Relaxed structures: amorphous SiO2/HfO2 with an oxide layer of 75% Ra and 25% Po

Each slab has the added oxide between SiO2 below and HfO2 above. Learned potentials melted, quenched and relaxed it. DFT then relaxed only its middle, for up to 12 steps.

A slab (Hf24O106Po2Ra6Si24), relaxed in r2SCAN:
162
Lattice="10.5 0 0 0 10.5 0 0 0 30" pbc="T T F"
O 7.008 1.477 5.31
O 7.602 4.289 5.343
O 7.91 9.407 5.396
O 3.692 1.853 5.511
O 3.615 4.779 5.611
O 8.846 6.849 5.569
O 2.352 7.379 5.686
O 5.194 10.15 5.714
O 0.074 8.82 5.919
O 2.514 9.981 6.013
Si 6.789 10.482 5.955
Si 7.038 2.917 6.08
Si 9.007 8.393 6.122
Si 7.943 5.652 6.216
Si 3.836 0.393 6.264
Si 3.943 3.288 6.265
Si 2.973 6.073 6.433
Si 1.629 8.667 6.407
O 6.534 6.389 6.528
O 5.534 3.272 6.621
O 8.116 2.613 7.246
O 1.665 5.462 7.185
O 4.109 6.675 7.439
O 2.869 3.189 7.495
O 8.678 5.124 7.58
O 6.96 10.434 7.575
O 8.649 8.45 7.72
O 0.127 3.354 7.798
O 3.984 0.674 7.87
Si 5.672 6.67 7.859
Si 1.584 4.051 7.963
O 1.655 8.47 8.033
Si 9.042 3.619 8.094
Si 7.398 9.168 8.496
O 6.181 8.06 8.555
O 5.913 5.393 8.827
O 1.605 0.393 9.139
Si 3.265 0.627 9.291
Si 1.885 9.252 9.41
O 1.693 4.427 9.511
O 8.855 3.377 9.668
O 3.433 9.576 9.864
O 7.754 9.694 9.921
O 3.661 1.859 10.185
Ra 9.473 0.819 10.443
Si 5.953 5.163 10.478
O 0.971 8.646 10.545
O 4.992 3.929 10.99
Si 1.461 4.712 11.07
O 7.491 4.981 11.051
Si 8.835 4.043 11.193
O 5.416 6.483 11.219
O 10.335 4.739 11.39
Si 3.805 2.857 11.47
O 2.14 6.105 11.492
O 2.324 3.512 11.762
O 9.304 8.377 11.76
Si 0.347 8.786 12.045
O 8.659 2.912 12.286
O 6.418 8.695 12.26
Si 5.365 7.459 12.501
O 0.483 10.322 12.539
O 3.776 7.801 12.701
Si 8.021 8.914 12.654
O 4.232 2.037 12.761
Si 2.442 6.823 12.953
O 8.378 10.445 12.991
O 1.155 7.867 13.094
O 5.84 6.775 13.906
O 8.225 7.851 13.893
Ra 6.387 2.803 14.043
Po 3.332 0.04 14.052
Hf 10.042 0.662 14.249
O 2.379 5.835 14.165
O 1.638 0.862 14.752
Si 7.011 7.388 14.882
Ra 10.379 5.482 15.136
O 8.174 1.149 15.255
O 4.586 0.909 15.36
O 9.901 9.701 15.447
O 10.215 2.516 15.543
O 3.378 9.111 15.519
O 6.63 8.76 15.686
O 7.641 6.222 15.757
Si 8.834 2.197 16.383
O 7.78 3.418 16.404
Hf 8.151 9.951 16.679
O 5.252 5.2 16.9
Hf 4.896 9.705 16.883
Ra 2.288 2.398 16.98
Ra 1.231 8.891 17.256
Hf 7.198 5.099 17.418
O 1.697 5.834 17.36
O 6.512 0.146 17.507
O 9.008 1.195 17.643
O 9.284 5.352 17.668
O 4.963 7.904 17.837
Hf 3.652 5.913 17.869
O 8.893 8.721 17.996
O 3.858 0.107 18.298
O 1.307 0.609 18.661
O 3.563 4.262 18.863
O 0.986 3.586 19.025
Hf 0.246 5.383 18.951
O 7.069 3.779 19.093
O 7.058 6.487 19.087
O 3.183 7.298 19.361
O 0.311 7.457 19.376
Hf 5.304 7.815 19.85
Hf 8.714 7.928 19.818
Ra 6.952 1.096 20.051
O 6.962 8.847 20.116
Hf 3.154 0.439 20.21
Hf 0.179 0.684 20.294
Hf 2.478 3.684 20.44
Po 7.119 5.02 20.642
O 9.188 5.841 20.58
O 1.563 5.528 20.724
Hf 1.808 7.579 20.715
O 1.687 9.578 20.726
O 1.729 1.868 20.848
O 4.237 2.178 20.764
O 5.039 5.97 20.775
O 4.402 9.369 20.824
O 9.571 9.449 20.801
O 9.475 2.104 20.855
O 3.038 0.535 22.475
O 8.288 0.518 22.475
O 3.039 4.029 22.468
O 8.288 4.019 22.469
O 3.038 7.537 22.472
O 8.288 7.522 22.473
O 0.317 0.528 22.671
O 5.567 0.526 22.668
O 0.317 4.026 22.671
O 5.567 4.026 22.664
O 0.315 7.531 22.672
O 5.567 7.529 22.666
Hf 4.452 2.277 22.954
Hf 9.703 2.276 22.956
Hf 4.455 5.778 22.95
Hf 9.705 5.775 22.956
Hf 4.451 9.278 22.957
Hf 9.701 9.278 22.959
Hf 1.788 0.531 24.062
Hf 7.037 0.521 24.059
Hf 1.793 4.029 24.057
Hf 7.04 4.021 24.055
Hf 1.79 7.532 24.059
Hf 7.038 7.522 24.058
O 3.086 2.284 24.43
O 8.332 2.27 24.427
O 3.088 5.781 24.423
O 8.337 5.766 24.428
O 3.083 9.283 24.432
O 8.332 9.267 24.433
O 0.642 2.28 24.487
O 5.891 2.274 24.482
O 0.648 5.78 24.482
O 5.895 5.775 24.478
O 0.64 9.283 24.488
O 5.89 9.274 24.485

A slab (Hf24O106Po2Ra6Si24), relaxed in r2SCAN:
162
Lattice="10.5 0 0 0 10.5 0 0 0 30" pbc="T T F"
O 0.666 5.363 5.312
O 9.705 2.914 5.394
O 2.442 7.147 5.682
O 10.183 0.298 5.821
O 4.953 0.424 5.753
O 7.594 1.298 5.832
O 0.193 8.203 5.919
O 2.316 9.972 5.919
Si 10.303 4.247 6.128
Si 0.956 6.766 6.136
Si 9.18 1.547 6.171
O 4.221 5.457 6.16
O 5.508 2.968 6.288
Si 6.073 1.426 6.435
O 6.653 5.391 6.426
O 4.506 8.368 6.381
Si 0.749 9.684 6.384
Si 3.874 9.891 6.456
O 9.153 5.271 6.587
Si 3.725 6.947 6.618
Si 5.353 4.503 6.805
O 0.578 3.699 7.449
Si 7.882 5.614 7.431
O 0.909 6.389 7.735
O 9.308 1.839 7.769
O 6.154 0.969 8.001
O 0.769 9.697 8.018
O 3.804 10.355 8.02
O 7.91 7.113 8.082
O 3.369 6.848 8.214
O 5.13 4.514 8.426
Si 10.492 2.656 8.545
O 7.689 4.542 8.652
O 1.204 1.643 8.922
Si 2.011 6.292 8.921
Si 4.909 0.551 8.97
Si 1.054 0.07 9.346
O 4.198 1.787 9.634
Si 6.287 4.651 9.58
O 1.963 4.84 9.653
Si 7.678 7.204 9.679
O 10.107 3.466 9.868
O 6.361 6.299 10.004
O 1.655 7.342 10.127
O 10.196 0.087 10.264
O 7.553 8.671 10.314
O 2.208 9.919 10.292
O 5.544 10.234 10.273
O 8.959 6.585 10.438
Si 0.86 4.159 10.609
O 6.092 3.878 10.945
Si 2.415 8.463 11.068
Si 6.829 9.844 11.141
O 7.876 0.607 11.361
O 3.84 7.984 11.528
Si 9.487 0.495 11.635
O 1.674 3.12 11.57
O 0.165 5.186 11.633
Si 9.332 6.104 11.923
Ra 4.204 1.963 12.02
O 9.98 1.926 12.269
O 1.588 8.658 12.501
Ra 5.577 6.457 12.639
O 6.452 9.385 12.649
O 8.209 5.421 12.788
O 9.932 7.295 12.84
O 9.731 9.885 12.761
Si 0.925 2.422 12.904
Si 0.163 8.682 13.256
Ra 7.482 3.032 13.423
Po 2 5.441 13.407
O 1.825 1.344 13.603
O 3.735 4.597 13.572
O 0.753 3.776 13.866
Si 6.345 9.497 14.328
O 5.418 0.31 14.665
O 5.638 8.141 14.801
O 0.373 8.597 14.845
O 7.857 9.716 14.921
O 8.889 1.734 15.068
O 1.744 6.267 15.246
O 5.761 3.211 15.527
Po 10.058 6.56 15.62
Ra 3.04 8.991 15.596
Si 8.472 0.431 15.887
Ra 0.927 2.406 16.279
Hf 5.333 1.588 16.375
O 10.364 4.834 16.611
O 9.807 0.056 16.749
O 7.17 0.702 16.898
O 3.383 0.903 16.867
Ra 6.499 5.747 17.315
O 9.505 7.136 17.416
O 4.421 7.146 18.274
O 5.46 1.882 18.373
O 4.672 4.38 18.515
O 1.555 9.468 18.467
O 1.587 4.208 18.588
O 8.533 4.494 18.629
O 1.522 6.746 18.561
Hf 10.332 5.432 18.673
O 8.351 9.432 18.715
O 4.993 9.831 18.712
Hf 10.149 10.492 18.724
Hf 3.135 0.317 18.866
O 1.134 1.447 18.977
Hf 3.209 5.691 19.009
Hf 6.851 0.419 19.068
O 8.844 1.496 19.159
O 6.708 7.125 19.753
Hf 5.067 3.108 20.044
Hf 4.955 8.194 19.989
O 3.378 1.838 20.132
Hf 8.311 3.214 20.146
O 10.021 6.936 20.093
Hf 1.463 8.128 20.089
Hf 1.638 2.999 20.174
Hf 8.341 8.101 20.193
O 6.711 1.836 20.469
O 10.276 4.032 20.521
O 3.228 7.022 20.521
O 3.123 9.541 20.534
O 3.213 4.316 20.641
O 6.657 4.333 20.625
O 6.69 9.545 20.65
O 10.289 9.512 20.554
O 1.46 8.371 22.246
O 8.454 8.372 22.25
O 1.452 3.12 22.264
O 4.955 3.118 22.259
O 8.453 3.122 22.259
O 4.955 8.369 22.257
O 1.458 0.401 22.443
O 1.46 5.646 22.448
O 4.957 5.645 22.449
O 8.457 5.649 22.447
O 4.959 0.397 22.456
O 8.456 0.399 22.45
Hf 3.208 4.53 22.743
Hf 6.707 4.532 22.738
Hf 10.206 4.534 22.744
Hf 3.206 9.783 22.735
Hf 6.708 9.784 22.74
Hf 10.207 9.786 22.729
Hf 1.456 1.865 23.844
Hf 4.958 1.869 23.845
Hf 8.457 1.87 23.843
Hf 1.46 7.123 23.832
Hf 4.958 7.117 23.84
Hf 8.458 7.121 23.835
O 3.207 3.162 24.219
O 6.705 3.163 24.214
O 10.2 3.166 24.221
O 3.202 8.415 24.21
O 6.71 8.412 24.212
O 10.208 8.417 24.2
O 3.203 0.72 24.264
O 6.71 0.72 24.271
O 10.209 0.722 24.26
O 3.209 5.972 24.265
O 6.708 5.97 24.263
O 10.209 5.977 24.262

A slab (Hf24O106Po2Ra6Si24), relaxed in r2SCAN:
162
Lattice="10.5 0 0 0 10.5 0 0 0 30" pbc="T T F"
O 9.567 7.525 5.082
O 6.724 8.22 5.06
O 1.742 6.793 5.537
O 4.538 7.1 5.581
Si 8.147 7.855 5.85
Si 5.357 8.448 5.999
Si 0.199 6.823 6.06
O 7.968 3.675 6.23
O 10.166 5.298 6.31
Si 3.17 6.574 6.31
O 4.016 9.436 6.341
O 6.979 1.038 6.522
O 5.403 3.307 6.51
O 3.407 5.007 6.561
O 8.493 9.266 6.632
O 7.877 6.436 6.694
Si 6.842 2.643 6.858
Si 8.683 5.002 6.916
Si 7.304 10.127 7.343
O 6.141 8.973 7.356
Si 4.506 4.257 7.477
O 0.11 7.643 7.462
O 3.148 7.397 7.714
Si 3.329 9.028 7.789
O 1.824 9.548 8.039
O 5.345 5.358 8.39
O 6.963 2.756 8.468
O 3.683 3.305 8.488
O 8.854 4.557 8.489
Si 0.592 8.653 8.626
O 7.638 0.006 8.87
O 9.391 1.949 9.116
O 4.172 9.455 9.105
O 10.077 9.801 9.109
Si 8.339 3.183 9.284
O 2.056 5.243 9.727
Si 3.121 4.02 9.88
O 1.075 7.738 9.852
Si 9.801 0.626 9.967
Si 5.461 5.747 9.97
O 4.987 7.274 10.261
O 8.041 8.162 10.273
Si 7.596 9.688 10.295
Si 4.745 8.854 10.465
O 6.907 5.502 10.588
O 0.688 0.912 10.712
O 2.476 2.837 10.723
O 4.404 4.686 10.685
Si 1.323 6.368 10.687
O 8.199 3.18 10.928
O 6.076 9.705 10.931
O 8.644 0.184 11.074
Si 1.317 2.112 11.549
O 0.043 5.87 11.459
O 3.677 9.171 11.635
Po 8.206 6.67 11.822
O 2.406 6.837 11.865
O 0.13 3.145 11.987
Si 9.031 3.295 12.339
Si 2.624 8.316 12.521
O 1.206 9.088 12.723
O 2.017 1.454 12.847
O 6.598 7.065 12.964
O 8.595 4.653 13.071
O 8.87 2.111 13.535
O 9.213 8.258 13.463
O 2.619 3.91 13.707
Ra 5.038 5.032 13.651
O 3.397 8.061 13.909
Si 0.065 8.996 13.903
Ra 6.219 9.364 14.035
Si 2.232 2.437 14.12
Ra 0.541 5.459 14.206
O 10.153 0 14.555
Si 9.856 1.601 14.743
O 0.732 2.478 14.836
O 3.308 1.775 15.095
O 0.818 8.194 15.121
O 3.312 5.893 15.721
Hf 2.915 7.983 15.865
O 5.325 0.459 16.04
O 4.932 8.093 16.198
Si 3.768 0.741 16.27
O 9.283 1.836 16.267
O 2.768 9.966 16.309
O 5.509 4.164 16.384
O 0.095 4.63 17.253
Po 3.882 4.715 17.288
O 1.805 7.254 17.447
Ra 10.161 9.503 17.405
O 3.54 1.631 17.651
Ra 6.436 2.018 17.843
Hf 9.976 2.84 17.968
Hf 5.685 8.13 17.999
O 7.591 8.407 17.994
O 4.661 6.331 18.402
Hf 0.748 6.09 18.494
O 4.649 9.641 18.782
O 8.953 1.137 18.902
O 8.633 3.962 18.935
O 1.123 2.386 19.067
O 1.624 9.987 19.26
Hf 2.835 1.056 19.424
O 4.916 4.053 19.514
O 1.874 4.938 19.498
O 0.225 7.612 19.728
O 4.878 1.213 20.102
O 5.768 7.785 20.264
Hf 4.566 6.108 20.49
O 3.119 7.548 20.657
Ra 8.325 7.768 20.747
Hf 5.019 9.66 20.714
Hf 1.543 8.771 20.799
Hf 8.678 0.954 20.852
O 7.108 2.459 20.941
Hf 1.29 3.607 20.863
Hf 8.37 4.049 20.878
O 2.893 2.396 20.982
O 9.887 2.565 21.111
Hf 4.931 2.961 21.116
O 10.161 5.026 21.342
O 6.631 5.119 21.346
O 6.909 10.192 21.321
O 10.106 10.032 21.355
O 3.136 10.153 21.355
O 3.41 4.78 21.504
O 1.45 1.214 23.027
O 4.962 1.215 23.024
O 8.455 1.221 23.024
O 1.459 6.463 23.019
O 4.954 6.466 23.021
O 8.454 6.468 23.019
O 1.456 3.934 23.215
O 4.955 3.936 23.211
O 8.455 3.941 23.219
O 1.453 9.186 23.216
O 4.954 9.188 23.221
O 8.454 9.191 23.215
Hf 3.205 5.052 23.502
Hf 6.704 5.055 23.502
Hf 10.206 5.053 23.502
Hf 3.204 10.3 23.507
Hf 6.704 10.306 23.509
Hf 10.204 10.306 23.508
Hf 1.454 2.467 24.61
Hf 4.956 2.469 24.606
Hf 8.455 2.468 24.61
Hf 1.453 7.714 24.605
Hf 4.953 7.715 24.608
Hf 8.453 7.718 24.604
O 3.207 1.171 24.976
O 6.709 1.174 24.984
O 10.202 1.173 24.985
O 3.205 3.614 25.032
O 6.702 3.617 25.031
O 10.206 3.616 25.033
O 3.205 6.419 24.977
O 6.703 6.423 24.976
O 10.207 6.422 24.973
O 3.201 8.862 25.035
O 6.704 8.864 25.034
O 10.202 8.863 25.032

A slab (Hf24O106Po2Ra6Si24), relaxed in r2SCAN:
162
Lattice="10.5 0 0 0 10.5 0 0 0 30" pbc="T T F"
O 8.241 4.316 5.15
O 5.349 4.508 5.282
O 0.232 5.026 5.269
O 10.277 2.437 5.671
O 2.716 5.594 5.683
O 0.695 7.567 5.74
Si 9.689 3.949 5.855
O 0.072 10.287 5.918
Si 6.854 4.629 5.965
O 8.18 1.117 6.112
Si 1.188 6.043 6.087
O 2.595 9.152 6.098
Si 3.985 4.705 6.208
O 5.634 1.477 6.331
O 3.477 3.138 6.447
Si 0.996 9.025 6.406
Si 9.772 1.103 6.47
O 6.851 6.189 6.474
O 5.046 8.304 6.911
Si 7.044 1.832 7.027
Si 4.295 1.884 7.144
O 6.988 3.467 7.116
Si 3.743 9.258 7.248
Si 5.669 6.847 7.414
O 3.729 0.395 7.461
O 9.613 4.097 7.483
O 4.532 5.652 7.458
O 0.929 5.877 7.698
O 0.747 9.041 8.017
O 9.845 1.242 8.121
O 7.288 1.22 8.523
O 4.702 2.615 8.528
Si 10.188 5.199 8.521
O 3.22 8.6 8.641
O 8.946 6.193 8.805
O 6.398 7.083 8.839
Si 8.696 0.751 9.177
Si 1.719 9.069 9.291
O 8.931 9.631 9.266
Si 7.675 6.554 9.709
O 0.216 4.466 9.846
O 2.045 10.487 10.008
Si 4.844 2.81 10.152
O 0.622 8.328 10.348
Si 9.511 8.771 10.507
O 6.429 2.969 10.556
O 6.986 5.468 10.639
O 8.724 1.259 10.704
O 4.314 1.358 10.712
O 8.366 7.623 10.733
O 3.962 3.985 10.793
Si 3.165 0.362 11.147
Si 7.243 4.067 11.438
Si 10.464 4.112 11.43
O 6.826 10.104 11.443
O 8.856 4.002 11.593
O 3.794 9.422 11.575
Po 5.632 8.517 11.727
O 0.569 2.657 11.875
O 9.431 9.617 11.893
Si 8.239 0.335 12.004
O 0.793 5.223 12.277
O 2.355 0.865 12.458
Po 2.993 4.987 12.623
O 6.583 4.17 12.863
Si 1.434 2.062 13.114
O 2.947 6.954 13.327
O 8.094 0.942 13.411
Ra 1.164 8.858 13.512
O 5.595 8.445 13.631
O 2.345 3.25 13.753
O 0.614 1.254 14.249
O 4.605 5.191 14.195
Si 6 4.271 14.372
O 5.651 2.878 15.008
Hf 4.101 7.269 15.127
O 7.067 5.228 15.166
Ra 6.388 0.265 15.424
O 3.481 9.119 15.607
O 10.364 9.613 15.675
Si 0.288 0.691 15.797
O 5.84 7.432 16.057
O 2.947 6.315 16.321
Si 6.996 6.374 16.384
O 8.503 7.004 16.399
O 9.591 1.52 16.458
Ra 3.381 3.271 16.477
O 1.67 0.844 16.624
Ra 9.269 4.202 17.039
Hf 9.723 8.418 17.345
O 8.063 9.578 17.391
Hf 2.94 9.872 17.389
O 6.997 1.775 17.599
O 1.406 8.358 17.555
O 4.326 0.917 17.744
O 1.323 4.532 17.694
O 6.612 5.501 17.691
Hf 1.882 6.334 18.124
Hf 8.637 0.852 18.217
O 10.111 6.713 18.531
O 4.67 3.483 18.826
O 3.985 9.057 18.865
O 3.796 6.191 19.02
O 9.938 9.758 18.988
Hf 5.638 1.79 19.117
O 9.578 2.522 19.085
Hf 5.79 5.053 19.547
O 1.988 0.329 19.899
O 7.55 0.935 19.991
O 6.878 3.436 20.11
O 7.657 6.178 20.097
O 1.427 5.881 20.226
Ra 1.845 3.057 20.321
Hf 9.608 6.234 20.447
Ra 7.145 8.87 20.65
Hf 3.574 9.775 20.63
Hf 0.453 9.792 20.691
Hf 8.582 2.616 20.791
O 4.803 0.882 20.889
Hf 3.188 6.601 20.89
O 2.011 8.429 20.952
O 9.768 4.357 21.221
O 4.571 5.005 21.225
O 10.048 1.051 21.332
O 4.638 8.079 21.316
O 9.814 8.08 21.254
O 3.316 2.829 22.932
O 8.565 2.823 22.933
O 3.315 6.324 22.932
O 8.564 6.327 22.932
O 3.314 9.823 22.931
O 8.564 9.825 22.933
O 0.595 2.824 23.128
O 5.843 2.824 23.13
O 0.593 6.32 23.129
O 5.843 6.326 23.128
O 0.591 9.823 23.129
O 5.844 9.825 23.129
Hf 4.732 1.074 23.413
Hf 9.98 1.074 23.415
Hf 4.73 4.575 23.416
Hf 9.98 4.572 23.416
Hf 4.73 8.075 23.414
Hf 9.979 8.071 23.415
Hf 2.068 2.823 24.519
Hf 7.317 2.824 24.519
Hf 2.067 6.321 24.519
Hf 7.316 6.324 24.518
Hf 2.066 9.822 24.516
Hf 7.318 9.824 24.52
O 0.922 1.074 24.942
O 3.364 1.075 24.884
O 6.172 1.074 24.944
O 8.614 1.077 24.89
O 0.92 4.572 24.945
O 3.363 4.577 24.891
O 6.17 4.576 24.943
O 8.611 4.575 24.887
O 0.923 8.072 24.939
O 3.364 8.074 24.889
O 6.173 8.077 24.942
O 8.615 8.074 24.891

A slab (Hf24O106Po2Ra6Si24), relaxed in r2SCAN:
162
Lattice="10.5 0 0 0 10.5 0 0 0 30" pbc="T T F"
O 6.974 1.133 5.264
O 4.211 0.313 5.445
O 1.548 0.157 5.489
O 9.504 0.503 5.454
O 8.792 3.213 5.454
Si 8.408 1.641 5.853
O 10.424 8.464 5.982
Si 5.689 0.572 6.115
O 9.564 5.928 6.102
Si 0.152 10.073 6.148
Si 2.854 0.858 6.161
O 3.076 2.492 6.236
Si 8.686 4.574 6.399
O 7.142 5.053 6.381
O 6.045 9.573 6.609
Si 9.586 7.378 6.879
O 4.683 4.481 6.998
O 8.088 7.968 6.979
O 5.433 1.809 7.152
Si 4.251 2.934 7.297
Si 5.97 5.375 7.445
O 8.391 1.663 7.488
O 5.741 6.997 7.524
Si 6.633 8.383 7.522
O 2.651 0.529 7.771
O 0.504 2.255 7.826
O 0.215 10.229 7.783
O 9.149 4.119 7.893
Si 9.465 2.589 8.29
Si 1.196 0.878 8.405
O 10.138 7.206 8.413
O 3.826 2.789 8.837
O 6.43 4.784 8.881
O 6.766 9.087 8.964
O 9.254 2.377 9.851
O 1.464 0.528 9.974
Si 10.032 7.55 9.986
Si 4.521 2.306 10.249
O 4.845 0.738 10.33
O 0.836 8.454 10.294
Si 7.346 9.288 10.414
Si 6.009 4.686 10.486
O 8.682 8.341 10.537
O 7.671 0.347 10.634
O 5.936 3.058 10.585
O 10.121 6.115 10.719
O 3.33 9.252 10.802
Si 1.737 9.67 10.848
O 4.466 5.101 10.944
Si 8.752 1.458 11.074
O 1.855 4.795 11.23
O 6.009 9.009 11.327
O 3.471 2.701 11.422
Si 4.688 10.032 11.39
O 7.022 5.524 11.464
O 10.001 0.647 11.628
Si 3.281 4.257 11.855
Si 0.478 5.353 11.861
O 8.146 2.416 12.225
O 10.093 4.161 12.532
O 1.48 9.643 12.478
Ra 3.856 7.242 12.825
O 4.511 10.309 12.94
O 0.859 6.486 12.982
Si 7.392 5.995 13.053
Si 8.823 3.453 13.268
O 8.806 6.851 13.276
O 3.369 4.62 13.39
Po 10.17 10.033 13.377
O 7.731 4.543 13.755
O 6.251 6.805 13.771
O 0.725 1.115 14.057
Si 10.226 6.818 14.164
O 9.144 2.623 14.62
O 0.018 8.332 14.72
Po 3.165 0.055 14.78
O 3.368 8.555 14.985
Si 10.334 1.712 15.334
O 10.365 5.702 15.261
O 9.594 0.318 15.809
Ra 6.862 8.853 15.755
O 4.616 0.118 16.123
O 0.706 2.709 16.187
Ra 2.292 4.982 16.167
O 1.822 10.181 16.405
Ra 8.728 4.59 16.963
O 5.13 7.69 17.134
O 8.921 7.938 17.17
Hf 3.332 8.606 17.16
Hf 10.442 9.182 17.171
O 1.475 7.728 17.259
Ra 5.226 1.776 18.314
Ra 1.787 1.734 18.461
O 10.107 0.274 18.619
O 3.38 3.88 18.583
O 3.38 7.044 18.719
O 3.475 9.851 18.661
O 7.066 5.894 18.786
O 7.279 0.481 18.873
O 7.316 3.207 18.893
O 10.145 3.163 18.923
O 10.378 5.853 18.882
O 6.999 8.403 19.136
Hf 5.414 7.114 19.165
O 10.453 8.424 19.15
Hf 8.722 1.751 19.45
Hf 1.506 7.058 19.384
Hf 8.681 7.158 19.359
O 5.132 5.566 20.43
Hf 3.464 4.274 20.53
Hf 6.924 4.414 20.488
Hf 10.465 4.375 20.52
O 5.175 0.369 20.628
O 1.774 5.544 20.61
Hf 6.936 9.836 20.552
Hf 10.494 9.818 20.642
O 1.719 0.308 20.664
O 8.678 5.575 20.718
Hf 3.506 9.812 20.678
O 5.087 8.302 20.884
O 8.769 0.397 20.963
O 1.705 3.099 20.982
O 5.2 3.13 20.965
O 1.755 8.289 20.976
O 8.736 8.326 21.021
O 8.702 3.05 21.066
O 3.448 4.202 22.677
O 6.96 4.2 22.68
O 10.456 4.202 22.68
O 3.452 9.45 22.672
O 6.96 9.45 22.674
O 10.455 9.451 22.673
O 3.45 1.673 22.872
O 6.956 1.673 22.869
O 10.453 1.674 22.875
O 3.454 6.922 22.873
O 6.952 6.921 22.869
O 10.451 6.921 22.873
Hf 1.702 2.789 23.164
Hf 5.203 2.787 23.156
Hf 8.704 2.791 23.162
Hf 1.702 8.036 23.154
Hf 5.204 8.037 23.157
Hf 8.703 8.038 23.155
Hf 3.452 0.198 24.259
Hf 6.955 0.202 24.259
Hf 10.453 0.198 24.26
Hf 3.451 5.451 24.264
Hf 6.953 5.453 24.263
Hf 10.452 5.451 24.266
O 1.704 4.155 24.64
O 5.2 4.156 24.628
O 8.708 4.156 24.638
O 1.705 9.402 24.629
O 5.204 9.405 24.628
O 8.706 9.405 24.63
O 1.702 1.344 24.69
O 5.204 1.346 24.682
O 8.702 1.348 24.689
O 1.701 6.598 24.687
O 5.204 6.598 24.69
O 8.699 6.6 24.687

A slab (Hf24O106Po2Ra6Si24), relaxed in r2SCAN:
162
Lattice="10.5 0 0 0 10.5 0 0 0 30" pbc="T T F"
O 3.003 5.303 5.274
O 2.218 7.992 5.308
O 0.328 6.162 5.507
O 0.389 10.054 5.544
O 3.007 0.001 5.837
O 3.948 2.685 5.828
Si 1.937 6.441 5.812
O 8.006 0.011 5.965
O 9.13 8.247 6.033
Si 4.059 4.326 6.12
O 5.602 4.932 6.054
Si 1.809 9.397 6.07
O 8.254 5.712 6.272
Si 9.46 9.825 6.328
Si 9.542 6.713 6.385
Si 3.913 1.186 6.547
O 5.473 0.71 6.703
Si 6.841 5.403 7.052
Si 6.946 0.243 7.209
O 2.064 6.485 7.437
O 3.537 4.511 7.601
O 1.465 8.93 7.632
O 9.767 10.467 7.818
O 6.519 6.773 7.875
O 10.076 6.903 7.912
O 3.166 1.264 7.992
O 7.048 4.171 8.107
O 6.835 9.361 8.079
O 7.665 1.368 8.16
Si 1.074 7.456 8.273
O 0.954 4.376 8.5
Si 2.372 5.068 8.496
Si 9.141 1.09 8.834
O 5.18 2.537 8.944
Si 6.793 7.977 8.934
O 10.055 2.446 9.07
Si 4.114 1.399 9.317
Si 6.207 3.692 9.431
O 4.802 10.458 9.478
O 3.193 8.217 9.668
Si 0.173 3.703 9.8
O 1.089 7.147 9.82
O 5.337 4.964 9.941
O 2.829 5.556 9.903
O 8.117 7.848 9.896
O 5.627 8.081 10.021
Si 4.42 9.094 10.234
O 9.192 0.38 10.263
O 9.656 4.66 10.575
O 3.335 1.699 10.672
O 7 3.147 10.722
Si 2.575 7.057 10.699
O 1.294 3.254 10.845
O 1.257 10.293 11.3
Si 4.665 5.155 11.423
Si 8.382 8.061 11.543
Si 10.14 0.072 11.564
Si 2.609 2.787 11.62
O 3.949 6.582 11.659
O 3.849 9.521 11.7
O 3.636 3.982 11.843
O 9.629 9.066 11.954
O 8.83 6.578 12.131
O 1.895 7.798 12.052
Si 9.367 5.053 12.16
Si 2.253 9.378 12.205
O 7.128 8.695 12.282
Si 6.809 3.472 12.352
O 5.902 4.875 12.452
O 10.003 1.284 12.596
O 8.279 4.004 12.802
O 2.236 2.196 13.065
O 0.128 4.738 13.113
O 6.239 2.247 13.181
O 2.409 9.85 13.744
Po 4.161 0.651 13.819
Po 5.817 7.589 13.853
Hf 0.482 2.801 13.974
O 5.365 9.606 14.404
Ra 7.992 0.436 14.516
Ra 1.746 6.569 14.872
O 4.34 6.902 15.09
O 10.229 1.664 15.24
O 7.257 7.704 15.16
O 1.421 3.83 15.479
O 3.836 1.087 15.662
O 7.523 2.39 16.249
Ra 4.791 3.468 16.721
O 1.611 8.174 16.945
Ra 1.158 0.294 16.976
Ra 8.101 6.073 17.102
Ra 4.391 8.773 17.105
Hf 1.222 3.961 17.487
O 0.205 5.706 17.509
O 2.546 2.429 17.932
O 2.795 5.184 17.91
Hf 7.984 2.18 18.058
O 5.96 7.022 18.152
O 9.228 0.446 18.251
O 10.029 3 18.262
O 6.737 3.947 18.386
O 9.516 8.099 18.445
O 6.352 1.009 18.45
Hf 0.847 7.328 18.568
O 2.933 0.084 19.136
O 2.943 7.515 19.223
Hf 9.384 9.672 19.721
Hf 2.941 2.043 19.874
O 4.319 3.662 19.903
O 1.552 3.8 19.914
Hf 2.976 5.414 19.874
O 7.503 8.936 19.907
Hf 6.225 7.4 19.992
O 0.833 9.059 19.993
Hf 6.27 0.101 20.156
O 4.923 9.016 20.208
Hf 10.256 2.969 20.294
O 8.236 3.245 20.259
Hf 6.466 4.153 20.323
Hf 2.83 9.079 20.393
O 7.556 5.918 20.482
O 1.205 6.237 20.534
O 0.957 1.364 20.593
O 8.151 0.712 20.707
O 4.617 1.134 20.747
O 4.761 6.074 20.68
O 2.829 2.428 22.274
O 6.326 2.429 22.271
O 9.827 2.43 22.271
O 2.829 7.676 22.258
O 6.332 7.679 22.257
O 9.836 7.676 22.255
O 6.33 5.149 22.45
O 2.832 5.146 22.457
O 9.831 5.148 22.455
O 2.83 10.401 22.462
O 6.329 10.402 22.465
O 9.832 10.402 22.459
Hf 1.082 6.263 22.738
Hf 4.581 6.265 22.736
Hf 8.081 6.267 22.736
Hf 1.081 1.017 22.753
Hf 4.58 1.018 22.758
Hf 8.081 1.018 22.755
Hf 2.83 8.925 23.846
Hf 6.331 8.927 23.847
Hf 9.832 8.925 23.843
Hf 2.831 3.681 23.856
Hf 6.33 3.684 23.851
Hf 9.829 3.682 23.853
O 1.076 2.383 24.228
O 4.582 2.386 24.231
O 8.078 2.388 24.227
O 1.08 7.627 24.213
O 4.584 7.633 24.209
O 8.083 7.634 24.209
O 1.081 4.826 24.271
O 4.582 4.83 24.271
O 8.078 4.832 24.27
O 1.081 10.07 24.275
O 4.577 10.073 24.28
O 8.084 10.074 24.276
